Relaxed point defects in Nb2WB2 (P4/mbm)

Each is one defect in a periodic cell, named by the atoms that it adds and removes. Nearby atoms may have rearranged, and its site needn't be the most stable one. Unless it was free, the lattice is the bulk crystal's, which may come from another functional.

One interstitial O atom (B8Nb8OW4), relaxed in PBEsol with the lattice free:
21
Lattice="0 0.0001 -6.7337 -6.0682 -0.0001 10.1005 0 6.0683 -10.1004" pbc="T T T"
B -0.667 3.757 -11.816
Nb -1.988 5.04 -10.102
B -0.667 3.757 -8.387
B -3.723 5.469 -8.387
Nb -1.056 1.981 -6.735
Nb -1.947 5.08 -6.735
W -3.051 3.085 -5.32
W -0.017 0.051 -5.051
B -3.723 5.469 -5.083
Nb -1.096 2.022 -3.368
O -3.051 3.085 -3.368
Nb -5.006 4.147 -3.368
W -0.017 0.051 -1.685
B -2.378 0.7 -1.653
B -5.435 2.412 -1.653
W -3.051 3.085 -1.416
Nb -4.155 1.09 -0.001
Nb -5.046 4.189 -0.001
B -2.378 0.7 1.651
B -5.435 2.412 1.651
Nb -4.113 1.129 3.366
